Relaxed crystal structures

Ca3Ga2O6 (Pmc21), relaxed in r2SCAN:
{"group": "Pmc2_1", "cell": {"a": 3.055, "b": 10.535, "c": 16.095}, "sites": [["Ca", "2a", 0, 0.1093, 0.0055], ["Ca", "2a", 0, 0.1265, 0.3954], ["Ca", "2a", 0, 0.3727, 0.6957], ["Ca", "2b", 0.5, 0.1532, 0.19], ["Ca", "2b", 0.5, 0.3414, 0.9048], ["Ca", "2b", 0.5, 0.383, 0.5013], ["Ga", "2a", 0, 0.0999, 0.7742], ["Ga", "2a", 0, 0.3861, 0.0901], ["Ga", "2a", 0, 0.3938, 0.3052], ["Ga", "2b", 0.5, 0.1257, 0.599], ["O", "2a", 0, -0.0047, 0.141], ["O", "2a", 0, 0.1909, 0.874], ["O", "2a", 0, 0.246, 0.5676], ["O", "2a", 0, 0.3078, 0.2048], ["O", "2a", 0, 0.4611, 0.9766], ["O", "2b", 0.5, 0.0488, 0.4899], ["O", "2b", 0.5, 0.0212, 0.3019], ["O", "2b", 0.5, 0.1974, 0.7154], ["O", "2b", 0.5, 0.2578, 0.0563], ["O", "2b", 0.5, 0.2973, 0.3648], ["O", "2b", 0.5, 0.4818, 0.7953], ["O", "2b", 0.5, 0.4974, 0.6207]]}

Ca3Ga2O6 (Pmc21), relaxed in r2SCAN:
{"group": "Pmc2_1", "cell": {"a": 3.093, "b": 10.606, "c": 16.183}, "sites": [["Ca", "2a", 0, 0.1037, 0.0055], ["Ca", "2a", 0, 0.1337, 0.3969], ["Ca", "2a", 0, 0.374, 0.6998], ["Ca", "2b", 0.5, 0.1359, 0.1879], ["Ca", "2b", 0.5, 0.3401, 0.9036], ["Ca", "2b", 0.5, 0.3886, 0.502], ["Ga", "2a", 0, 0.1007, 0.7773], ["Ga", "2a", 0, 0.3816, 0.0878], ["Ga", "2b", 0.5, 0.3766, 0.2821], ["Ga", "2b", 0.5, 0.1326, 0.5998], ["O", "2a", 0, -0.0055, 0.1414], ["O", "2a", 0, 0.1892, 0.8769], ["O", "2a", 0, 0.2516, 0.5707], ["O", "2a", 0, 0.3063, 0.2228], ["O", "2a", 0, 0.4533, 0.9802], ["O", "2b", 0.5, 0.0516, 0.4937], ["O", "2b", 0.5, 0.0199, 0.3035], ["O", "2b", 0.5, 0.1942, 0.7166], ["O", "2b", 0.5, 0.2512, 0.0634], ["O", "2b", 0.5, 0.2891, 0.3783], ["O", "2b", 0.5, 0.4555, 0.7906], ["O", "2b", 0.5, 0.5126, 0.6249]]}

Sr3In2O6 (Pmc21), relaxed in r2SCAN:
{"group": "Pmc2_1", "cell": {"a": 3.333, "b": 11.408, "c": 17.303}, "sites": [["Sr", "2a", 0, 0.1081, 0.0013], ["Sr", "2a", 0, 0.1272, 0.3924], ["Sr", "2a", 0, 0.374, 0.6908], ["Sr", "2b", 0.5, 0.1541, 0.1881], ["Sr", "2b", 0.5, 0.3388, 0.898], ["Sr", "2b", 0.5, 0.3851, 0.4957], ["In", "2a", 0, 0.0978, 0.769], ["In", "2a", 0, 0.3833, 0.0849], ["In", "2a", 0, 0.3957, 0.3036], ["In", "2b", 0.5, 0.129, 0.5964], ["O", "2a", 0, -0.0085, 0.1421], ["O", "2a", 0, 0.1895, 0.8734], ["O", "2a", 0, 0.2505, 0.563], ["O", "2a", 0, 0.3038, 0.2004], ["O", "2a", 0, 0.4619, 0.9687], ["O", "2b", 0.5, 0.0484, 0.4858], ["O", "2b", 0.5, 0.0247, 0.3002], ["O", "2b", 0.5, 0.2032, 0.7139], ["O", "2b", 0.5, 0.2551, 0.0513], ["O", "2b", 0.5, 0.296, 0.3611], ["O", "2b", 0.5, 0.4796, 0.7898], ["O", "2b", 0.5, 0.4963, 0.6158]]}

Mg3In2O6 (Pmc21), relaxed in r2SCAN:
{"group": "Pmc2_1", "cell": {"a": 3.014, "b": 10.155, "c": 15.747}, "sites": [["Mg", "2a", 0, 0.1211, -0.0029], ["Mg", "2a", 0, 0.1359, 0.4109], ["Mg", "2a", 0, 0.3695, 0.6994], ["Mg", "2b", 0.5, 0.1541, 0.1888], ["Mg", "2b", 0.5, 0.3494, 0.9067], ["Mg", "2b", 0.5, 0.3789, 0.5013], ["In", "2a", 0, 0.0982, 0.783], ["In", "2a", 0, 0.3881, 0.089], ["In", "2a", 0, 0.3985, 0.321], ["In", "2b", 0.5, 0.1141, 0.5895], ["O", "2a", 0, 0.0271, 0.1339], ["O", "2a", 0, 0.2225, 0.8864], ["O", "2a", 0, 0.245, 0.5379], ["O", "2a", 0, 0.2857, 0.2077], ["O", "2a", 0, 0.4845, 0.9599], ["O", "2b", 0.5, 0.0166, 0.4703], ["O", "2b", 0.5, 0.0454, 0.2979], ["O", "2b", 0.5, 0.2159, 0.7096], ["O", "2b", 0.5, 0.2508, 0.044], ["O", "2b", 0.5, 0.2834, 0.3862], ["O", "2b", 0.5, 0.4559, 0.7936], ["O", "2b", 0.5, 0.4648, 0.62]]}

Mg3Ga2O6 (Pmc21), relaxed in r2SCAN:
{"group": "Pmc2_1", "cell": {"a": 2.86, "b": 9.714, "c": 15.12}, "sites": [["Mg", "2a", 0, 0.1113, 0.0003], ["Mg", "2a", 0, 0.131, 0.3986], ["Mg", "2a", 0, 0.3701, 0.6902], ["Mg", "2b", 0.5, 0.1482, 0.1847], ["Mg", "2b", 0.5, 0.3463, 0.9063], ["Mg", "2b", 0.5, 0.3889, 0.5013], ["Ga", "2a", 0, 0.1035, 0.7791], ["Ga", "2a", 0, 0.3807, 0.09], ["Ga", "2a", 0, 0.3955, 0.3118], ["Ga", "2b", 0.5, 0.1231, 0.5902], ["O", "2a", 0, 0.0094, 0.1323], ["O", "2a", 0, 0.2077, 0.8815], ["O", "2a", 0, 0.2546, 0.5557], ["O", "2a", 0, 0.289, 0.2078], ["O", "2a", 0, 0.4679, 0.9684], ["O", "2b", 0.5, 0.0343, 0.4764], ["O", "2b", 0.5, 0.0316, 0.2978], ["O", "2b", 0.5, 0.2094, 0.7111], ["O", "2b", 0.5, 0.2469, 0.052], ["O", "2b", 0.5, 0.2932, 0.3795], ["O", "2b", 0.5, 0.4696, 0.7955], ["O", "2b", 0.5, 0.487, 0.6209]]}

Ba3In2O6 (Pmc21), relaxed in r2SCAN:
{"group": "Pmc2_1", "cell": {"a": 3.432, "b": 11.947, "c": 18.023}, "sites": [["Ba", "2a", 0, 0.1099, 0.0013], ["Ba", "2a", 0, 0.1197, 0.3898], ["Ba", "2a", 0, 0.379, 0.6867], ["Ba", "2b", 0.5, 0.1575, 0.1894], ["Ba", "2b", 0.5, 0.3367, 0.8879], ["Ba", "2b", 0.5, 0.3814, 0.4871], ["In", "2a", 0, 0.0993, 0.7639], ["In", "2a", 0, 0.3854, 0.0781], ["In", "2a", 0, 0.3889, 0.2932], ["In", "2b", 0.5, 0.1325, 0.5997], ["O", "2a", 0, -0.0224, 0.1451], ["O", "2a", 0, 0.1769, 0.8694], ["O", "2a", 0, 0.2477, 0.5668], ["O", "2a", 0, 0.3143, 0.1901], ["O", "2a", 0, 0.4579, 0.9673], ["O", "2b", 0.5, 0.0554, 0.4925], ["O", "2b", 0.5, 0.016, 0.2967], ["O", "2b", 0.5, 0.2017, 0.7152], ["O", "2b", 0.5, 0.2648, 0.049], ["O", "2b", 0.5, 0.2886, 0.3431], ["O", "2b", 0.5, 0.4942, 0.7866], ["O", "2b", 0.5, 0.499, 0.6067]]}
